Relaxed structures from a DFT study of Mg at the Σ5 (310)[001] symmetric tilt grain boundary in bcc Mo

They can include metastable forms and reference structures, such as a clean host or a free molecule. Learned potentials proposed many of the starting structures, and made any amorphous part.

A bicrystal and its third vector (MgMo129), relaxed in r2SCAN:
130
Lattice="7.8769 4.9818 -0.0053 -7.8769 4.9818 0.0053 -0.0178 0 26.42" pbc="T T T"
Mo -4.73 4.444 0.008
Mo -1.575 4.44 0.006
Mo 1.58 4.444 -0.002
Mo 4.729 4.445 -0.005
Mo -0.002 9.427 0
Mo -1.993 1.5 1.199
Mo 1.159 1.504 1.191
Mo -3.566 6.482 1.193
Mo -0.417 6.483 1.194
Mo 2.734 6.478 1.195
Mo -3.468 3.496 2.117
Mo -0.319 3.498 2.118
Mo 2.83 3.496 2.114
Mo -1.896 8.479 2.111
Mo 1.256 8.479 2.112
Mo -0.331 0.487 3.118
Mo -5.057 5.469 3.12
Mo -1.907 5.469 3.112
Mo 1.243 5.469 3.113
Mo 4.393 5.469 3.116
Mo -1.899 2.496 4.121
Mo 1.251 2.495 4.115
Mo -3.475 7.478 4.117
Mo -0.322 7.479 4.117
Mo 2.829 7.477 4.114
Mo -6.625 4.483 5.107
Mo -3.475 4.481 5.107
Mo -0.323 4.478 5.104
Mo 2.828 4.483 5.102
Mo 5.978 4.482 5.095
Mo -0.324 1.488 6.1
Mo -5.051 6.476 6.104
Mo -1.901 6.472 6.092
Mo 1.25 6.473 6.097
Mo 4.4 6.471 6.098
Mo -5.052 3.491 7.102
Mo -1.901 3.49 7.113
Mo 1.247 3.488 7.101
Mo 4.4 3.487 7.101
Mo -0.327 8.47 7.104
Mo -6.627 5.477 8.109
Mo -3.473 5.475 8.092
Mo -0.327 5.474 8.082
Mo 2.825 5.481 8.106
Mo 5.977 5.483 8.101
Mo -3.478 2.486 9.09
Mo -0.321 2.483 9.081
Mo 2.827 2.483 9.091
Mo -1.898 7.467 9.071
Mo 1.254 7.462 9.082
Mo -5.063 4.481 10.094
Mo -1.907 4.492 10.106
Mo 1.248 4.49 10.092
Mo 4.4 4.504 10.089
Mo -0.338 9.484 10.089
Mo -0.301 6.482 11.012
Mo -1.899 1.48 11.109
Mo 1.245 1.471 11.096
Mo -3.492 6.462 11.056
Mo 2.841 6.466 11.108
Mo -0.363 3.433 11.973
Mo -3.569 3.476 12.03
Mo 2.744 3.483 12.009
Mo 1.137 8.436 12.016
Mo -2.002 8.451 12
Mo -0.012 0.516 13.219
Mo -4.745 5.482 13.219
Mo 1.559 5.482 13.207
Mo 4.704 5.498 13.207
Mg -1.593 5.593 13.211
Mo 0.384 3.476 14.401
Mo 3.555 3.455 14.405
Mo -1.184 8.451 14.42
Mo 1.947 8.465 14.411
Mo -2.822 3.433 14.458
Mo -1.287 1.48 15.322
Mo 1.85 1.485 15.312
Mo 3.446 6.453 15.324
Mo -2.884 6.482 15.408
Mo 0.307 6.462 15.364
Mo -4.434 4.49 16.339
Mo -1.279 4.492 16.326
Mo 1.878 4.481 16.332
Mo 5.029 4.502 16.327
Mo 0.292 9.487 16.332
Mo -2.865 2.483 17.35
Mo 0.292 2.486 17.341
Mo 3.437 2.481 17.339
Mo -1.287 7.467 17.35
Mo 1.864 7.465 17.329
Mo -6.011 5.481 18.32
Mo -2.859 5.474 18.338
Mo 0.287 5.475 18.328
Mo 3.441 5.477 18.317
Mo 6.591 5.484 18.32
Mo -4.433 3.488 19.325
Mo -1.285 3.49 19.318
Mo 1.866 3.491 19.323
Mo 5.018 3.488 19.311
Mo 0.291 8.469 19.314
Mo 0.291 1.49 20.328
Mo -4.436 6.473 20.329
Mo -1.285 6.472 20.329
Mo 1.865 6.476 20.322
Mo 5.015 6.47 20.326
Mo -6.014 4.483 21.324
Mo -2.863 4.479 21.327
Mo 0.289 4.481 21.324
Mo 3.439 4.483 21.319
Mo 6.59 4.482 21.315
Mo -1.287 2.496 22.31
Mo 1.862 2.495 22.306
Mo -2.864 7.479 22.304
Mo 0.289 7.478 22.304
Mo 3.44 7.477 22.306
Mo 0.298 0.487 23.305
Mo -4.429 5.469 23.307
Mo -1.279 5.469 23.308
Mo 1.872 5.469 23.306
Mo 5.022 5.469 23.308
Mo -2.867 3.498 24.313
Mo 0.282 3.496 24.314
Mo 3.435 3.497 24.308
Mo -1.29 8.479 24.31
Mo 1.861 8.478 24.306
Mo -1.193 1.5 25.232
Mo 1.957 1.496 25.225
Mo -2.769 6.483 25.227
Mo 0.38 6.482 25.228
Mo 3.532 6.486 25.229
